Relaxed point defects in MgTa2N4 (Cmcm)

Each is one defect in a periodic cell, named by the atoms that it adds and removes. Nearby atoms may have rearranged, and its site needn't be the most stable one. Unless it was free, the lattice is the bulk crystal's, which may come from another functional.

One interstitial Ga atom (GaMg10N40Ta20), relaxed in r2SCAN with the lattice free:
71
Lattice="7.5942 -4.981 -0.0106 15.1885 0 0 0 0.0225 10.4672" pbc="T T T"
N 3.054 0 0.027
N 6.038 0 0.027
Ta 10.558 -1.253 0.565
Ta 13.722 -1.253 0.565
Ta 4.546 -1.387 0.769
Ta 7.595 -1.411 0.811
Ta 16.685 -1.411 0.811
N 6.062 -2.674 1.169
N 9.094 -2.674 1.158
N 12.14 -2.735 1.172
N 15.186 -2.674 1.158
N 18.219 -2.674 1.169
Mg 10.56 -4.022 2.115
Mg 13.72 -4.022 2.115
N 1.484 -0.452 2.59
N 4.546 -0.456 2.57
N 7.608 -0.452 2.59
N 10.645 -0.487 2.601
N 13.635 -0.487 2.601
Mg 7.54 -3.911 2.718
Mg 16.74 -3.911 2.718
Mg 19.734 -3.781 2.748
Ga 12.14 -1.623 2.655
N 6.051 -2.622 4.036
N 18.229 -2.621 4.036
N 9.065 -2.583 4.112
N 15.215 -2.583 4.112
N 12.14 -2.591 4.216
Ta 7.505 -1.267 4.37
Ta 16.775 -1.267 4.37
Ta 4.546 -1.205 4.353
Ta 10.461 -1.316 4.67
Ta 13.819 -1.316 4.67
N 10.622 -4.961 5.239
N 13.658 -4.961 5.239
N 7.595 -4.929 5.22
N 16.685 -4.929 5.22
N 19.734 -4.923 5.307
Ta 12.14 -3.723 6.021
Ta 9.072 -3.665 6.089
Ta 15.209 -3.665 6.089
Ta 6.037 -3.578 6.082
Ta 18.243 -3.578 6.082
N 4.546 -2.304 6.449
N 7.58 -2.325 6.45
N 16.7 -2.325 6.45
N 10.603 -2.31 6.464
N 13.677 -2.31 6.464
Mg 12.14 -1.067 7.679
N 9.106 -4.54 7.85
N 12.14 -4.529 7.844
N 15.174 -4.54 7.85
N 18.196 -4.532 7.832
N 21.273 -4.532 7.832
Mg 3.027 -1.113 7.933
Mg 6.065 -1.113 7.933
Mg 9.074 -1.124 7.878
Mg 15.206 -1.124 7.878
N 4.546 -2.277 9.244
N 7.601 -2.305 9.265
N 10.627 -2.332 9.286
N 13.654 -2.332 9.286
N 16.679 -2.305 9.265
Ta 6.024 -3.691 9.595
Ta 9.043 -3.681 9.628
Ta 12.14 -3.694 9.593
Ta 15.238 -3.681 9.628
Ta 18.256 -3.691 9.595
N 0.035 0 10.428
N 9.056 0 10.428
N 12.14 0.02 10.381
